Relaxed crystal structures

CaC2 (Pa-3), relaxed in PBE:
{"group": "Pa-3", "cell": {"a": 5.853}, "sites": [["Ca", "4a", 0, 0, 0], ["C", "8c", 0.4381, 0.4381, 0.4381]]}

IrS2 (Pa-3), relaxed in PBE:
{"group": "Pa-3", "cell": {"a": 5.743}, "sites": [["Ir", "4a", 0, 0, 0], ["S", "8c", 0.3674, 0.3674, 0.3674]]}

PtSi2 (Pa-3), relaxed in PBE:
{"group": "Pa-3", "cell": {"a": 5.909}, "sites": [["Pt", "4a", 0, 0, 0], ["Si", "8c", 0.3828, 0.3828, 0.3828]]}

LaO2 (Pa-3), relaxed in PBE:
{"group": "Pa-3", "cell": {"a": 5.868}, "sites": [["La", "4a", 0, 0, 0], ["O", "8c", 0.3809, 0.3809, 0.3809]]}

Zr2C (Pa-3), relaxed in PBE:
{"group": "Pa-3", "cell": {"a": 5.795}, "sites": [["C", "4a", 0, 0, 0], ["Zr", "8c", 0.3537, 0.3537, 0.3537]]}

CoSe2 (Pa-3), relaxed in PBE:
{"group": "Pa-3", "cell": {"a": 5.851}, "sites": [["Co", "4a", 0, 0, 0], ["Se", "8c", 0.3747, 0.3747, 0.3747]]}
